Relaxed structures from a DFT study of a Si vacancy near the interface of pseudomorphic Si0.75Ge0.25 on Si(001)

They can include metastable forms and reference structures, such as a clean host or a free molecule. Learned potentials proposed many of the starting structures, and made any amorphous part.

A periodic cell (Ge30Si209, net moment 2 μB), relaxed in HSE06:
239
Lattice="12.174 0 0 0 12.174 0 0 0 32.9198" pbc="T T T"
Si 7.934 0.631 0.658
Si 11.575 1.878 0.674
Si 3.044 3.053 0.696
Si 6.69 4.313 0.668
Ge 10.356 5.496 0.7
Si 1.841 6.703 0.696
Si 5.485 7.945 0.686
Ge 9.136 9.155 0.699
Ge 0.644 10.326 0.677
Si 4.287 11.583 0.696
Si 6.117 6.129 2.04
Ge 0.021 0.044 2.072
Si 3.668 1.232 2.063
Ge 7.317 2.465 2.065
Si 10.976 3.65 2.095
Si 2.412 4.866 2.05
Si 9.761 7.328 2.11
Si 1.241 8.494 2.099
Si 4.868 9.755 2.072
Si 8.483 11.005 2.067
Si 5.476 1.81 3.449
Ge 4.258 5.51 3.427
Si 7.92 6.724 3.427
Si 6.681 10.371 3.445
Si 1.874 0.623 3.455
Si 9.17 3.042 3.467
Si 0.609 4.288 3.453
Si 11.591 7.905 3.47
Si 3.051 9.148 3.456
Ge 10.314 11.582 3.487
Si 6.093 0.014 4.83
Ge 8.537 4.889 4.849
Si 3.616 7.329 4.835
Si 7.301 8.53 4.779
Si 10.979 9.718 4.822
Si 2.473 10.985 4.816
Si 9.722 1.255 4.89
Ge 1.213 2.443 4.864
Ge 4.873 3.635 4.871
Si 0.009 6.086 4.854
Si 7.889 0.646 6.22
Si 1.828 6.686 6.223
Ge 5.486 7.889 6.2
Ge 9.14 9.083 6.2
Ge 0.626 10.373 6.22
Si 4.266 11.623 6.196
Si 11.536 1.83 6.27
Si 3.034 3.054 6.284
Si 6.712 4.256 6.262
Si 10.388 5.468 6.252
Si -0.001 0.03 7.645
Si 3.657 1.227 7.62
Si 7.303 2.441 7.622
Si 10.958 3.651 7.643
Si 2.429 4.879 7.626
Si 6.08 6.053 7.626
Si 9.721 7.247 7.621
Si 1.208 8.499 7.583
Ge 4.882 9.789 7.599
Ge 8.539 10.977 7.615
Si 1.834 0.627 8.993
Si 5.477 1.851 8.984
Si 9.124 3.026 9.002
Si 0.614 4.263 9.007
Si 4.262 5.439 8.994
Si 7.903 6.641 8.98
Ge 11.554 7.911 9.008
Ge 3.006 9.139 9.004
Si 6.71 10.35 9.007
Si 10.376 11.572 9.029
Ge 6.113 0.021 10.385
Si 9.727 1.205 10.375
Si 1.252 2.447 10.366
Si 4.863 3.637 10.391
Si 8.479 4.834 10.363
Si 0.022 6.068 10.394
Ge 3.654 7.259 10.418
Ge 7.307 8.492 10.387
Si 10.946 9.755 10.419
Si 2.37 10.981 10.379
Ge 10.313 5.497 11.748
Si 7.948 0.617 11.8
Ge 11.588 1.784 11.753
Si 3.042 3.042 11.771
Si 6.683 4.242 11.767
Si 1.804 6.657 11.806
Si 5.492 7.854 11.813
Si 9.13 9.149 11.79
Si 0.602 10.329 11.777
Ge 4.215 11.565 11.772
Si 7.315 2.438 13.143
Si 1.23 8.509 13.135
Si 3.603 1.224 13.163
Ge 10.949 3.643 13.191
Si 2.44 4.846 13.166
Si 6.082 6.038 13.182
Si 9.683 7.325 13.156
Ge 4.869 9.696 13.198
Si 8.518 10.956 13.168
Si 0.003 12.117 13.173
Si 1.819 0.55 14.531
Ge 5.47 1.805 14.547
Si 0.642 4.234 14.542
Si 7.892 6.685 14.547
Ge 11.544 7.928 14.524
Si 10.346 11.535 14.53
Si 9.086 3.052 14.557
Si 4.249 5.444 14.557
Si 3.007 9.083 14.568
Si 6.721 10.34 14.57
Ge 9.71 1.194 15.93
Ge 1.219 2.387 15.941
Si 8.499 4.868 15.924
Ge 0.007 6.051 15.944
Si 3.642 7.269 15.925
Si 7.295 8.505 15.926
Si 10.933 9.752 15.941
Si 2.415 10.918 15.918
Si 4.85 3.639 15.959
Si 6.074 12.126 15.953
Si 7.878 0.563 17.331
Si 11.551 1.79 17.341
Si 6.684 4.246 17.294
Si 10.312 5.441 17.31
Si 1.851 6.674 17.328
Si 5.461 7.898 17.288
Si 9.116 9.108 17.294
Si 0.595 10.329 17.298
Si 4.23 11.528 17.294
Si 3.053 2.993 17.351
Si 3.617 1.136 18.718
Si 7.283 2.412 18.66
Si 10.933 3.622 18.67
Si 2.432 4.836 18.678
Si 6.072 6.071 18.651
Si 9.726 7.284 18.656
Si 1.206 8.502 18.667
Si 4.832 9.716 18.665
Si 8.514 10.914 18.687
Si 12.164 12.131 18.693
Si 5.462 1.796 20.025
Si 9.111 3.013 20.025
Si 0.598 4.217 20.017
Si 4.256 5.454 20.026
Si 7.895 6.681 20.012
Si 11.551 7.884 20.021
Si 6.662 10.327 20.014
Si 1.785 0.491 20.122
Si 3.013 9.105 20.052
Si 10.351 11.518 20.057
Si 9.722 1.186 21.386
Si 1.206 2.393 21.389
Si 4.866 3.631 21.377
Si 8.512 4.854 21.37
Si 12.168 6.054 21.367
Si 3.63 7.279 21.388
Si 7.256 8.502 21.363
Si 10.952 9.679 21.435
Si 6.056 12.146 21.383
Si 2.337 10.791 21.56
Si 7.888 0.592 22.739
Si 11.559 1.779 22.741
Si 3.04 3.028 22.728
Si 6.691 4.253 22.731
Si 10.344 5.464 22.721
Si 1.803 6.667 22.718
Si 5.452 7.903 22.738
Si 9.071 9.119 22.71
Si 4.23 11.536 22.755
Si 0.493 10.057 23.044
Si 9.79 7.338 24.05
Si 3.646 1.211 24.096
Si 7.305 2.434 24.09
Si 10.969 3.639 24.085
Si 2.454 4.874 24.075
Si 6.116 6.096 24.083
Si 4.865 9.731 24.104
Si 8.517 10.954 24.095
Si 12.162 12.118 24.124
Si 11.736 8.181 25.131
Si 5.476 1.837 25.446
Si 9.132 3.068 25.441
Si 0.622 4.306 25.424
Si 4.28 5.499 25.436
Si 7.958 6.728 25.432
Si 1.814 0.631 25.453
Si 3.044 9.169 25.462
Si 6.694 10.358 25.456
Si 10.317 11.619 25.473
Si 0.078 6.27 26.619
Si 11 9.776 26.741
Si 6.09 0.017 26.807
Si 9.73 1.268 26.824
Si 1.222 2.479 26.799
Si 4.885 3.675 26.796
Si 8.547 4.906 26.788
Si 3.669 7.335 26.782
Si 7.331 8.539 26.797
Si 2.446 10.99 26.81
Si 10.416 5.583 28.052
Si 1.839 6.743 28.121
Si 5.5 7.934 28.147
Si 9.173 9.151 28.126
Si 7.91 0.638 28.169
Si 11.577 1.87 28.16
Si 3.058 3.074 28.156
Si 6.715 4.289 28.152
Si 0.618 10.384 28.15
Si 4.272 11.594 28.172
Si 0.015 0.036 29.513
Si 3.665 1.254 29.526
Si 7.31 2.467 29.523
Si 10.991 3.739 29.467
Si 2.439 4.911 29.494
Si 6.094 6.108 29.512
Si 9.763 7.331 29.489
Si 1.235 8.556 29.503
Si 4.889 9.756 29.508
Si 8.551 10.979 29.5
Si 9.156 3.097 30.842
Si 1.84 0.635 30.88
Si 5.487 1.859 30.893
Si 0.63 4.3 30.866
Si 4.261 5.509 30.872
Si 7.927 6.722 30.853
Si 11.582 7.935 30.856
Si 3.067 9.148 30.87
Si 6.717 10.369 30.862
Si 10.367 11.603 30.868
Si 6.105 0.018 32.235
Si 9.761 1.263 32.221
Si 1.227 2.466 32.233
Si 4.86 3.684 32.248
Si 8.509 4.895 32.215
Si 0.032 6.125 32.229
Si 7.293 8.536 32.219
Si 10.967 9.76 32.202
Si 2.488 10.982 32.223
Si 3.66 7.327 32.251

A periodic cell (Ge30Si209, charge -1, net moment 1 μB), relaxed in HSE06:
239
Lattice="12.174 0 0 0 12.174 0 0 0 32.9198" pbc="T T T"
Si 7.906 0.581 0.649
Si 6.658 4.259 0.645
Si 11.558 1.837 0.666
Si 3.024 3.011 0.682
Ge 10.328 5.461 0.685
Si 1.816 6.668 0.685
Si 5.454 7.909 0.678
Ge 9.105 9.121 0.681
Ge 0.618 10.291 0.668
Si 4.256 11.546 0.691
Si 2.397 4.833 2.037
Si 6.093 6.087 2.021
Ge 0.008 0.012 2.07
Si 3.651 1.2 2.06
Ge 7.303 2.427 2.054
Si 10.961 3.619 2.081
Si 9.74 7.298 2.096
Si 1.222 8.464 2.091
Si 4.847 9.722 2.067
Si 8.461 10.967 2.062
Si 5.463 1.785 3.443
Si 0.594 4.266 3.443
Ge 4.239 5.486 3.419
Si 7.898 6.697 3.412
Si 6.661 10.344 3.443
Si 1.859 0.601 3.455
Si 9.156 3.018 3.457
Si 11.57 7.884 3.461
Si 3.031 9.126 3.453
Ge 10.296 11.56 3.48
Ge 8.529 4.872 4.84
Si 0 6.07 4.846
Si 3.606 7.311 4.83
Si 7.288 8.506 4.772
Si 10.968 9.702 4.817
Si 2.464 10.968 4.816
Si 6.084 12.17 4.828
Si 9.714 1.239 4.885
Ge 1.205 2.429 4.861
Ge 4.866 3.618 4.866
Si 7.882 0.64 6.218
Si 10.379 5.461 6.247
Si 1.817 6.679 6.22
Ge 5.475 7.881 6.199
Ge 9.128 9.074 6.195
Ge 0.615 10.367 6.218
Si 4.258 11.616 6.197
Si 11.528 1.824 6.268
Si 3.027 3.048 6.282
Si 6.705 4.25 6.259
Si 12.172 0.03 7.646
Si 3.657 1.226 7.622
Si 7.303 2.44 7.622
Si 10.956 3.651 7.641
Si 2.429 4.879 7.625
Si 6.081 6.052 7.627
Si 9.721 7.246 7.619
Si 1.208 8.498 7.583
Ge 4.883 9.788 7.601
Ge 8.539 10.976 7.613
Si 1.834 0.636 8.996
Si 5.477 1.86 8.987
Si 9.124 3.035 9.004
Si 0.613 4.272 9.006
Si 4.262 5.448 8.995
Si 7.904 6.653 8.983
Ge 11.553 7.921 9.009
Ge 3.005 9.149 9.008
Si 6.712 10.361 9.011
Si 10.375 11.581 9.032
Ge 6.122 0.037 10.393
Si 9.733 1.221 10.381
Si 1.257 2.462 10.369
Si 4.871 3.652 10.394
Si 8.488 4.851 10.366
Si 0.029 6.083 10.395
Ge 3.665 7.275 10.421
Ge 7.322 8.512 10.394
Si 10.956 9.772 10.426
Si 2.379 10.996 10.386
Si 7.957 0.644 11.811
Ge 11.594 1.81 11.763
Si 3.048 3.067 11.773
Si 6.691 4.268 11.772
Ge 10.322 5.523 11.752
Si 1.812 6.684 11.808
Si 5.505 7.882 11.816
Si 9.144 9.18 11.804
Si 0.611 10.356 11.787
Ge 4.224 11.59 11.783
Si 1.248 8.539 13.143
Si 3.614 1.258 13.17
Si 7.328 2.472 13.155
Ge 10.962 3.677 13.2
Si 2.455 4.878 13.167
Si 6.104 6.073 13.185
Si 9.704 7.355 13.165
Ge 4.891 9.725 13.21
Si 8.543 10.995 13.188
Si 0.018 12.15 13.187
Si 1.833 0.592 14.547
Si 0.659 4.277 14.547
Ge 11.563 7.967 14.536
Ge 5.478 1.851 14.555
Si 9.099 3.099 14.571
Si 4.267 5.494 14.553
Si 7.915 6.721 14.559
Si 3.025 9.121 14.578
Si 6.745 10.376 14.585
Si 10.368 11.589 14.56
Si 8.526 4.915 15.949
Si 3.667 7.312 15.935
Si 7.33 8.541 15.944
Si 2.439 10.96 15.929
Si 6.093 -0.001 15.954
Ge 9.744 1.266 15.964
Ge 1.241 2.442 15.953
Si 4.871 3.703 15.959
Ge 0.038 6.094 15.958
Si 10.961 9.796 15.956
Si 7.892 0.621 17.332
Si 6.699 4.303 17.31
Si 10.35 5.493 17.334
Si 1.876 6.731 17.346
Si 5.489 7.942 17.298
Si 9.154 9.148 17.319
Si 0.62 10.383 17.314
Si 4.258 11.576 17.302
Si 11.586 1.89 17.388
Si 3.077 3.078 17.351
Si 0.01 0.028 18.692
Si 3.657 1.224 18.684
Si 7.31 2.47 18.669
Si 2.453 4.906 18.715
Si 6.094 6.125 18.68
Si 9.789 7.328 18.692
Si 1.238 8.559 18.691
Si 4.862 9.757 18.673
Si 8.53 10.973 18.677
Si 11.001 3.736 18.759
Si 5.488 1.843 20.029
Si 9.139 3.075 20.037
Si 7.944 6.716 20.015
Si 6.699 10.361 20.019
Si 10.356 11.582 20.041
Si 1.829 0.616 20.064
Si 4.272 5.516 20.065
Si 11.605 7.959 20.084
Si 3.049 9.168 20.067
Si 0.659 4.402 20.161
Si 6.078 0.007 21.382
Si 9.735 1.238 21.38
Si 1.224 2.472 21.397
Si 4.89 3.671 21.392
Si 8.564 4.907 21.393
Si 3.671 7.346 21.44
Si 7.35 8.54 21.36
Si 10.998 9.79 21.428
Si 2.359 10.941 21.463
Si 0.137 6.29 21.61
Si 7.908 0.608 22.733
Si 11.558 1.845 22.736
Si 3.054 3.073 22.746
Si 6.728 4.273 22.741
Si 5.549 7.918 22.705
Si 9.151 9.142 22.729
Si 4.241 11.555 22.727
Si 10.389 5.538 22.768
Si 0.6 10.198 22.914
Si 2.015 7.015 23.113
Si 12.137 12.153 24.048
Si 3.635 1.212 24.087
Si 7.307 2.431 24.091
Si 10.965 3.674 24.093
Si 2.466 4.909 24.118
Si 6.1 6.087 24.094
Si 9.761 7.346 24.124
Si 4.827 9.688 24.052
Si 8.493 10.947 24.086
Si 2.86 8.783 25.048
Si 11.683 8.023 25.294
Si 1.79 0.558 25.408
Si 5.475 1.791 25.435
Si 9.134 3.042 25.443
Si 0.623 4.269 25.448
Si 7.924 6.694 25.446
Si 6.652 10.308 25.427
Si 10.324 11.562 25.442
Si 4.304 5.411 25.472
Si 2.343 10.736 26.56
Si 12.161 6.154 26.721
Si 3.621 7.265 26.723
Si 9.715 1.206 26.799
Si 1.208 2.402 26.781
Si 4.889 3.593 26.816
Si 8.519 4.862 26.8
Si 7.282 8.502 26.796
Si 10.926 9.7 26.757
Si 6.053 12.125 26.782
Si 4.166 11.442 28.02
Si 7.88 0.581 28.146
Si 11.554 1.81 28.148
Si 3.031 3.005 28.144
Si 10.363 5.482 28.12
Si 1.812 6.671 28.113
Si 5.436 7.89 28.11
Si 9.111 9.117 28.141
Si 0.59 10.303 28.088
Si 6.699 4.231 28.165
Si 3.613 1.127 29.44
Si 7.287 2.4 29.518
Si 10.949 3.648 29.499
Si 2.419 4.848 29.487
Si 6.05 6.067 29.487
Si 9.72 7.285 29.492
Si 1.208 8.498 29.479
Si 4.839 9.707 29.47
Si 8.504 10.938 29.506
Si 0.006 12.137 29.471
Si 5.436 1.769 30.836
Si 7.881 6.68 30.843
Si 11.555 7.89 30.841
Si 6.662 10.33 30.845
Si 10.349 11.548 30.843
Si 1.812 0.576 30.854
Si 9.12 3.02 30.863
Si 0.605 4.245 30.861
Si 4.234 5.455 30.863
Si 3.032 9.1 30.852
Si 9.744 1.196 32.225
Si 1.212 2.413 32.218
Si 4.832 3.612 32.21
Si 8.476 4.849 32.202
Si 0.008 6.081 32.215
Si 3.634 7.283 32.236
Si 7.254 8.498 32.205
Si 10.945 9.716 32.189
Si 2.462 10.936 32.211
Si 6.069 12.146 32.226

A periodic cell (Ge30Si209, charge -1, net moment 1 μB), relaxed in HSE06:
239
Lattice="12.174 0 0 0 12.174 0 0 0 32.9198" pbc="T T T"
Si 7.925 0.629 0.648
Si 11.569 1.881 0.664
Si 3.039 3.054 0.684
Si 6.683 4.313 0.655
Ge 10.347 5.499 0.687
Si 1.835 6.705 0.687
Si 5.475 7.947 0.675
Ge 9.126 9.159 0.685
Ge 0.637 10.329 0.667
Si 4.279 11.586 0.686
Si 2.406 4.868 2.041
Si 6.109 6.13 2.03
Ge 0.014 0.047 2.065
Si 3.661 1.234 2.056
Ge 7.311 2.465 2.056
Si 10.969 3.653 2.085
Si 9.753 7.331 2.1
Si 1.233 8.497 2.091
Si 4.859 9.757 2.063
Si 8.474 11.005 2.059
Si 5.471 1.812 3.443
Si 0.602 4.291 3.446
Ge 4.251 5.512 3.421
Si 7.912 6.727 3.419
Si 6.673 10.372 3.44
Si 1.867 0.626 3.45
Si 9.163 3.044 3.461
Si 11.583 7.908 3.463
Si 3.043 9.151 3.45
Ge 10.306 11.585 3.481
Si 6.086 0.016 4.827
Ge 8.53 4.892 4.844
Si 0.002 6.089 4.849
Si 3.609 7.332 4.831
Si 7.293 8.531 4.775
Si 10.971 9.721 4.819
Si 2.466 10.988 4.813
Si 9.715 1.258 4.886
Ge 1.206 2.447 4.861
Ge 4.867 3.638 4.867
Si 7.882 0.649 6.219
Si 10.381 5.471 6.249
Si 1.821 6.69 6.221
Ge 5.479 7.892 6.199
Ge 9.132 9.085 6.198
Ge 0.619 10.377 6.218
Si 4.26 11.626 6.194
Si 11.529 1.834 6.269
Si 3.027 3.058 6.282
Si 6.705 4.26 6.261
Si 12.166 0.034 7.646
Si 3.651 1.23 7.62
Si 7.297 2.445 7.623
Si 10.951 3.655 7.643
Si 2.423 4.883 7.626
Si 6.074 6.056 7.628
Si 9.714 7.25 7.622
Si 1.202 8.502 7.583
Ge 4.876 9.793 7.6
Ge 8.532 10.979 7.617
Si 1.829 0.632 8.994
Si 5.471 1.855 8.987
Si 9.118 3.031 9.005
Si 0.607 4.268 9.007
Si 4.256 5.442 8.997
Si 7.897 6.646 8.984
Ge 11.547 7.915 9.011
Ge 2.999 9.143 9.007
Si 6.704 10.353 9.013
Si 10.369 11.576 9.032
Ge 6.108 0.026 10.392
Si 9.721 1.21 10.381
Si 1.246 2.452 10.367
Si 4.858 3.641 10.396
Si 8.474 4.839 10.37
Si 0.016 6.072 10.399
Ge 3.648 7.263 10.423
Ge 7.301 8.495 10.397
Si 10.939 9.761 10.425
Si 2.365 10.985 10.383
Si 7.943 0.624 11.809
Ge 11.584 1.789 11.759
Si 3.034 3.047 11.775
Si 6.678 4.247 11.777
Ge 10.309 5.503 11.756
Si 1.798 6.662 11.813
Si 5.484 7.855 11.825
Si 9.124 9.157 11.8
Si 0.597 10.335 11.782
Ge 4.209 11.569 11.779
Si 1.224 8.516 13.143
Si 3.594 1.23 13.167
Si 7.313 2.445 13.158
Ge 10.949 3.648 13.198
Si 2.434 4.85 13.174
Si 6.073 6.038 13.198
Si 9.679 7.332 13.165
Ge 4.863 9.7 13.209
Si 8.513 10.965 13.182
Si 12.171 12.123 13.181
Si 1.813 0.554 14.542
Ge 11.54 7.936 14.536
Si 10.343 11.543 14.543
Ge 5.458 1.813 14.553
Si 9.091 3.059 14.569
Si 0.639 4.239 14.555
Si 4.238 5.441 14.577
Si 7.887 6.692 14.557
Si 3 9.089 14.58
Si 6.712 10.349 14.584
Ge 9.713 1.202 15.95
Si 8.506 4.878 15.934
Si 3.635 7.276 15.937
Si 7.293 8.514 15.938
Si 2.407 10.923 15.934
Ge 1.213 2.389 15.954
Si 4.833 3.63 15.985
Ge 0.007 6.059 15.956
Si 10.934 9.762 15.956
Si 6.054 12.139 15.963
Si 7.86 0.579 17.328
Si 6.685 4.251 17.29
Si 10.315 5.467 17.331
Si 1.846 6.683 17.345
Si 5.455 7.908 17.299
Si 9.114 9.122 17.308
Si 0.592 10.338 17.322
Si 4.216 11.533 17.318
Si 11.556 1.796 17.37
Si 3.037 2.965 17.391
Si 6.093 6.078 18.643
Si 7.266 2.422 18.663
Si 10.933 3.641 18.683
Si 2.43 4.835 18.683
Si 9.756 7.322 18.689
Si 1.206 8.511 18.694
Si 4.826 9.722 18.684
Si 8.495 10.938 18.679
Si 12.151 12.131 18.731
Si 3.568 1.094 18.789
Si 5.447 1.785 20.033
Si 9.095 3.034 20.024
Si 0.598 4.234 20.035
Si 4.288 5.431 20.001
Si 7.91 6.705 20.012
Si 6.664 10.332 20.018
Si 11.557 7.987 20.088
Si 3.017 9.101 20.083
Si 10.312 11.527 20.061
Si 1.737 0.394 20.249
Si 3.695 7.248 21.342
Si 9.71 1.216 21.376
Si 1.18 2.388 21.404
Si 4.867 3.625 21.38
Si 8.519 4.879 21.369
Si 0.014 6.103 21.365
Si 7.309 8.528 21.371
Si 6.046 12.142 21.387
Si 11.072 9.851 21.523
Si 2.261 10.618 21.759
Si 7.883 0.604 22.734
Si 3.024 3.046 22.725
Si 6.696 4.266 22.726
Si 10.354 5.507 22.716
Si 1.856 6.744 22.695
Si 5.488 7.921 22.724
Si 9.148 9.18 22.692
Si 11.527 1.808 22.765
Si 4.22 11.524 22.762
Si 1.401 8.85 23.698
Si 12.16 12.023 23.895
Si 9.777 7.369 24.043
Si 3.627 1.214 24.087
Si 7.298 2.443 24.083
Si 10.948 3.678 24.073
Si 2.442 4.905 24.066
Si 6.115 6.106 24.077
Si 4.94 9.753 24.111
Si 8.541 10.976 24.09
Si 11.697 8.121 25.203
Si 1.74 0.598 25.348
Si 5.463 1.841 25.43
Si 9.127 3.074 25.434
Si 0.611 4.307 25.415
Si 4.275 5.504 25.423
Si 7.957 6.736 25.42
Si 3.058 9.181 25.371
Si 10.387 11.63 25.389
Si 6.742 10.374 25.459
Si 1.213 2.449 26.746
Si 0.045 6.232 26.656
Si 3.649 7.347 26.748
Si 10.989 9.793 26.724
Si 2.435 11.001 26.744
Si 6.092 0.027 26.796
Si 9.747 1.249 26.779
Si 4.874 3.676 26.785
Si 8.533 4.908 26.782
Si 7.335 8.542 26.796
Si 7.921 0.643 28.142
Si 11.575 1.868 28.132
Si 3.037 3.065 28.124
Si 6.702 4.293 28.142
Si 10.395 5.564 28.069
Si 1.832 6.743 28.11
Si 5.48 7.945 28.119
Si 9.177 9.162 28.119
Si 0.624 10.384 28.116
Si 4.25 11.597 28.132
Si 0.015 0.034 29.486
Si 3.655 1.251 29.499
Si 7.308 2.466 29.504
Si 10.98 3.722 29.463
Si 2.433 4.905 29.473
Si 6.076 6.119 29.491
Si 9.755 7.336 29.483
Si 1.229 8.562 29.486
Si 4.875 9.766 29.484
Si 8.543 10.985 29.488
Si 9.147 3.091 30.837
Si 7.912 6.728 30.837
Si 11.578 7.938 30.845
Si 6.704 10.375 30.843
Si 10.365 11.604 30.85
Si 1.833 0.636 30.862
Si 5.479 1.857 30.869
Si 0.624 4.299 30.852
Si 4.252 5.508 30.857
Si 3.06 9.151 30.855
Si 6.095 0.021 32.222
Si 9.755 1.259 32.213
Si 1.223 2.467 32.22
Si 4.854 3.682 32.231
Si 8.499 4.899 32.2
Si 0.027 6.126 32.217
Si 3.651 7.328 32.236
Si 7.281 8.541 32.205
Si 10.961 9.763 32.189
Si 2.481 10.986 32.21

A periodic cell (Ge30Si209, charge -2), relaxed in HSE06:
239
Lattice="12.174 0 0 0 12.174 0 0 0 32.9198" pbc="T T T"
Si 6.647 4.266 0.649
Si 7.881 0.582 0.654
Si 11.541 1.843 0.668
Si 3.017 3.022 0.684
Ge 10.304 5.468 0.67
Si 1.802 6.677 0.679
Si 5.44 7.917 0.677
Ge 9.085 9.124 0.673
Ge 0.606 10.297 0.661
Si 4.243 11.553 0.689
Si 2.388 4.844 2.035
Si 6.085 6.096 2.021
Ge 12.172 0.016 2.067
Si 3.644 1.208 2.059
Ge 7.292 2.432 2.056
Si 10.946 3.63 2.075
Si 9.727 7.303 2.09
Si 1.212 8.471 2.087
Si 4.838 9.73 2.067
Si 8.448 10.968 2.062
Si 5.455 1.79 3.445
Si 0.584 4.272 3.437
Ge 4.232 5.492 3.419
Si 7.891 6.7 3.412
Si 6.652 10.346 3.446
Si 1.851 0.605 3.452
Si 9.149 3.02 3.457
Si 11.562 7.886 3.455
Si 3.023 9.131 3.45
Ge 10.287 11.561 3.477
Si 6.082 0 4.829
Ge 8.525 4.874 4.839
Si 12.17 6.075 4.843
Si 3.602 7.317 4.83
Si 7.285 8.508 4.774
Si 10.964 9.703 4.814
Si 2.462 10.973 4.814
Si 9.713 1.241 4.883
Ge 1.2 2.435 4.857
Ge 4.862 3.623 4.866
Si 7.882 0.641 6.218
Si 10.379 5.461 6.245
Si 1.816 6.68 6.218
Ge 5.474 7.881 6.2
Ge 9.128 9.073 6.194
Ge 0.614 10.366 6.216
Si 4.258 11.617 6.196
Si 11.528 1.824 6.267
Si 3.024 3.049 6.281
Si 6.704 4.25 6.259
Si 0.004 0.03 7.645
Si 3.66 1.228 7.621
Si 7.307 2.441 7.622
Si 10.962 3.651 7.641
Si 2.432 4.88 7.625
Si 6.084 6.052 7.627
Si 9.725 7.245 7.619
Si 1.212 8.499 7.582
Ge 4.887 9.789 7.601
Ge 8.544 10.977 7.612
Si 1.841 0.633 8.996
Si 5.483 1.859 8.987
Si 9.132 3.032 9.003
Si 0.621 4.268 9.008
Si 4.268 5.446 8.996
Si 7.91 6.65 8.982
Ge 11.56 7.917 9.008
Ge 3.011 9.146 9.007
Si 6.719 10.36 9.009
Si 10.383 11.578 9.031
Ge 6.134 0.035 10.392
Si 9.747 1.218 10.38
Si 1.271 2.458 10.371
Si 4.881 3.65 10.396
Si 8.498 4.848 10.366
Si 0.04 6.08 10.396
Ge 3.675 7.273 10.423
Ge 7.333 8.511 10.39
Si 10.968 9.768 10.424
Si 2.391 10.993 10.387
Si 7.972 0.638 11.809
Ge 11.609 1.802 11.763
Si 3.064 3.059 11.779
Si 6.704 4.264 11.772
Ge 10.335 5.516 11.752
Si 1.825 6.678 11.81
Si 5.52 7.88 11.816
Si 9.157 9.173 11.8
Si 0.625 10.348 11.786
Ge 4.239 11.584 11.784
Si 1.265 8.533 13.145
Si 3.638 1.25 13.177
Si 7.348 2.467 13.153
Ge 10.981 3.669 13.199
Si 2.472 4.873 13.171
Si 6.124 6.073 13.184
Si 9.722 7.35 13.163
Ge 4.911 9.722 13.214
Si 8.56 10.987 13.184
Si 0.037 12.14 13.187
Si 1.855 0.58 14.547
Ge 11.581 7.958 14.537
Ge 5.509 1.837 14.563
Si 9.12 3.09 14.57
Si 0.676 4.268 14.551
Si 4.29 5.49 14.551
Si 7.936 6.717 14.559
Si 3.046 9.114 14.581
Si 6.769 10.369 14.588
Si 10.385 11.574 14.556
Si 8.555 4.91 15.944
Si 3.693 7.306 15.939
Si 7.358 8.537 15.947
Si 2.468 10.951 15.935
Ge 9.758 1.248 15.956
Ge 1.26 2.428 15.951
Si 4.904 3.699 15.95
Ge 0.057 6.087 15.962
Si 10.983 9.786 15.959
Si 6.133 12.161 15.972
Si 3.108 3.07 17.329
Si 6.736 4.293 17.304
Si 10.37 5.491 17.343
Si 1.9 6.721 17.346
Si 5.521 7.932 17.3
Si 9.18 9.141 17.33
Si 0.644 10.37 17.315
Si 4.292 11.563 17.309
Si 7.936 0.6 17.364
Si 11.595 1.865 17.374
Si 0.033 0.015 18.689
Si 3.697 1.23 18.668
Si 7.34 2.466 18.676
Si 11.01 3.705 18.737
Si 2.479 4.885 18.697
Si 6.132 6.11 18.674
Si 9.809 7.329 18.711
Si 1.268 8.551 18.693
Si 4.907 9.745 18.684
Si 8.592 10.952 18.725
Si 1.861 0.633 20.023
Si 5.519 1.841 20.033
Si 4.306 5.496 20.036
Si 7.961 6.717 20.038
Si 6.744 10.348 20.048
Si 9.164 3.068 20.052
Si 0.669 4.351 20.113
Si 11.64 7.944 20.095
Si 3.087 9.153 20.063
Si 10.438 11.541 20.108
Si 6.116 0.01 21.389
Si 9.767 1.226 21.395
Si 1.245 2.455 21.387
Si 4.904 3.665 21.394
Si 8.581 4.905 21.415
Si 3.697 7.303 21.407
Si 7.376 8.532 21.416
Si 2.448 10.995 21.401
Si 0.149 6.205 21.538
Si 11.13 9.748 21.533
Si 7.935 0.606 22.745
Si 11.582 1.848 22.744
Si 3.067 3.044 22.745
Si 5.52 7.945 22.737
Si 4.29 11.551 22.73
Si 6.732 4.284 22.752
Si 10.42 5.54 22.775
Si 9.214 9.139 22.773
Si 1.982 6.91 22.981
Si 0.839 10.274 22.973
Si 12.16 0.002 24.077
Si 3.631 1.194 24.087
Si 7.306 2.433 24.095
Si 10.979 3.675 24.103
Si 2.476 4.885 24.081
Si 6.122 6.114 24.104
Si 4.572 9.636 24.076
Si 8.452 10.927 24.106
Si 9.915 7.372 24.17
Si 2.139 8.829 24.769
Si 5.459 1.806 25.435
Si 9.134 3.045 25.446
Si 7.986 6.724 25.439
Si 6.52 10.28 25.373
Si 10.314 11.541 25.442
Si 1.786 0.602 25.46
Si 0.632 4.294 25.454
Si 4.276 5.479 25.465
Si 11.863 8.021 25.465
Si 3.426 7.385 26.561
Si 2.287 10.753 26.56
Si 9.71 1.199 26.796
Si 1.197 2.445 26.797
Si 4.857 3.632 26.794
Si 8.503 4.868 26.8
Si 12.147 6.109 26.814
Si 7.226 8.514 26.769
Si 10.919 9.711 26.809
Si 6.016 12.117 26.764
Si 5.309 7.901 28.002
Si 4.116 11.457 28.007
Si 7.852 0.579 28.125
Si 6.667 4.247 28.149
Si 1.821 6.669 28.137
Si 9.06 9.125 28.131
Si 0.571 10.358 28.132
Si 11.54 1.822 28.154
Si 3.024 3.029 28.154
Si 10.322 5.465 28.154
Si 3.599 1.14 29.436
Si 5.991 6.106 29.432
Si 4.809 9.708 29.432
Si 7.264 2.407 29.498
Si 10.924 3.642 29.52
Si 2.414 4.858 29.512
Si 9.685 7.299 29.49
Si 1.187 8.512 29.476
Si 8.479 10.948 29.503
Si 12.151 12.166 29.509
Si 5.419 1.78 30.832
Si 7.83 6.695 30.813
Si 11.531 7.901 30.834
Si 3.017 9.11 30.842
Si 6.628 10.331 30.824
Si 1.802 0.597 30.863
Si 9.088 3.018 30.865
Si 0.59 4.251 30.869
Si 4.23 5.466 30.869
Si 10.316 11.565 30.855
Si 9.714 1.204 32.238
Si 1.2 2.425 32.23
Si 4.827 3.621 32.212
Si 8.444 4.864 32.182
Si 12.162 6.093 32.211
Si 3.621 7.296 32.233
Si 7.23 8.507 32.193
Si 10.925 9.725 32.186
Si 2.452 10.944 32.206
Si 6.05 12.149 32.215
